Relaxed crystal structures

TiGe2N4 (P21/m), no spin, relaxed in r2SCAN:
{"group": "P2_1/m", "cell": {"a": 8.116, "b": 3.118, "c": 8.329, "beta": 120.94}, "sites": [["Ti", "2e", 0.7585, 0.25, 0.1676], ["Ge", "2e", 0.4044, 0.25, 0.2378], ["Ge", "2e", 0.8236, 0.25, 0.593], ["N", "2e", 0.0321, 0.25, 0.3307], ["N", "2e", 0.3127, 0.25, 0.983], ["N", "2e", 0.6723, 0.25, 0.6997], ["N", "2e", 0.6653, 0.25, 0.3377]]}

Ge2MoN4 (P63), relaxed in r2SCAN:
{"group": "P6_3", "cell": {"a": 5.282, "c": 9.582}, "sites": [["Ge", "2a", 0, 0, 0.891], ["Mo", "2b", "1/3", "2/3", 0.0639], ["N", "2b", "1/3", "2/3", 0.2483], ["Ge", "2b", "1/3", "2/3", 0.4361], ["N", "6c", 0.3316, 0.3305, -0.0051]]}

Ge2MoN4 (P21/m), relaxed in r2SCAN:
{"group": "P2_1/m", "cell": {"a": 5.243, "b": 3.036, "c": 10.063, "beta": 89.08}, "sites": [["Mo", "2e", 0.2894, 0.25, 0.4961], ["N", "2e", 0.5944, 0.25, 0.6287], ["N", "2e", 0.0871, 0.75, 0.6048], ["Ge", "2e", 0.5939, 0.25, 0.8129], ["Ge", "2e", 0.0935, 0.75, 0.7892], ["N", "2e", 0.9324, 0.25, 0.8543], ["N", "2e", 0.4185, 0.75, 0.862]]}

TiGe2N4 (P-3m1), no spin, relaxed in r2SCAN:
{"group": "P-3m1", "cell": {"a": 3.05, "c": 9.953}, "sites": [["Ti", "1a", 0, 0, 0], ["Ge", "2d", "1/3", "2/3", 0.2952], ["N", "2d", "1/3", "2/3", 0.1086], ["N", "2d", "1/3", "2/3", 0.6466]]}

TiGe2N4 (P63/mmc), no spin, relaxed in r2SCAN:
{"group": "P6_3/mmc", "cell": {"a": 3.031, "c": 20.289}, "sites": [["Ge", "4f", "1/3", "2/3", 0.1012], ["Ti", "2b", 0, 0, 0.25], ["N", "4f", "1/3", "2/3", 0.1931], ["N", "4f", "1/3", "2/3", 0.5722]]}
